Relaxed crystal structures

HgCd2PoTe2 (P3m1), relaxed in r2SCAN+rVV10:
{"group": "P3m1", "cell": {"a": 4.653, "c": 11.406}, "sites": [["Hg", "1a", 0, 0, 0], ["Te", "1a", 0, 0, 0.2486], ["Cd", "1b", "1/3", "2/3", 0.3269], ["Po", "1b", "1/3", "2/3", 0.5818], ["Cd", "1c", "2/3", "1/3", 0.6729], ["Te", "1c", "2/3", "1/3", 0.9199]]}

HgCdTe2 (F-43m), relaxed in r2SCAN+rVV10:
{"group": "F-43m", "cell": {"a": 13.043}, "sites": [["Hg", "16e", 0.1251, 0.1251, 0.1251], ["Cd", "16e", 0.6247, 0.6247, 0.6247], ["Te", "4a", 0, 0, 0], ["Te", "4b", 0.5, 0.5, 0.5], ["Te", "24g", -0.0005, 0.25, 0.25]]}

K2HgCdSb2 (P-6m2), relaxed in r2SCAN+rVV10:
{"group": "P-6m2", "cell": {"a": 4.816, "c": 9.984}, "sites": [["K", "2g", 0, 0, 0.2487], ["Hg", "1c", "1/3", "2/3", 0], ["Sb", "1e", "2/3", "1/3", 0], ["Cd", "1f", "2/3", "1/3", 0.5], ["Sb", "1d", "1/3", "2/3", 0.5]]}

K2Hg3Cd3PoTe6 (P-6), relaxed in r2SCAN+rVV10:
{"group": "P-6", "cell": {"a": 11.324, "c": 4.569}, "sites": [["Po", "1a", 0, 0, 0], ["Hg", "3j", 0.2369, 0.2619, 0], ["Te", "3j", 0.1086, 0.4229, 0], ["Te", "3k", 0.4157, 0.3166, 0.5], ["Cd", "3k", 0.9434, 0.3338, 0.5], ["K", "1e", "2/3", "1/3", 0], ["K", "1d", "1/3", "2/3", 0.5]]}

K2Hg3Cd3Po4Te3 (P3), relaxed in r2SCAN+rVV10:
{"group": "P3", "cell": {"a": 11.388, "c": 4.61}, "sites": [["Po", "1a", 0, 0, 0.22], ["Hg", "3d", 0.2069, 0.2385, -0.0521], ["Te", "3d", 0.1102, 0.4257, -0.0025], ["Po", "3d", 0.4022, 0.3086, 0.4856], ["Cd", "3d", 0.9467, 0.3457, 0.5011], ["K", "1c", "2/3", "1/3", -0.0099], ["K", "1b", "1/3", "2/3", 0.4977]]}

LiAgHg2CdTe4 (P-42m), relaxed in r2SCAN+rVV10:
{"group": "P-42m", "cell": {"a": 6.585, "c": 6.418}, "sites": [["Ag", "1a", 0, 0, 0], ["Li", "1c", 0, 0, 0.5], ["Cd", "1d", 0.5, 0.5, 0], ["Hg", "2f", 0.5, 0, 0.5], ["Te", "4n", 0.2474, 0.2474, 0.2433]]}

Ag2Hg2CdTe4 (I-42m), relaxed in r2SCAN+rVV10:
{"group": "I-42m", "cell": {"a": 6.341, "c": 13.087}, "sites": [["Cd", "2a", 0, 0, 0], ["Hg", "4d", 0, 0.5, 0.25], ["Ag", "4e", 0, 0, 0.2186], ["Te", "8i", 0.2784, 0.2784, 0.1096]]}

Hg4Cd4PoTe7 (F-43m), relaxed in r2SCAN+rVV10:
{"group": "F-43m", "cell": {"a": 13.09}, "sites": [["Hg", "16e", 0.1249, 0.1249, 0.1249], ["Cd", "16e", 0.6269, 0.6269, 0.6269], ["Te", "4a", 0, 0, 0], ["Po", "4b", 0.5, 0.5, 0.5], ["Te", "24g", 0.0001, 0.25, 0.25]]}
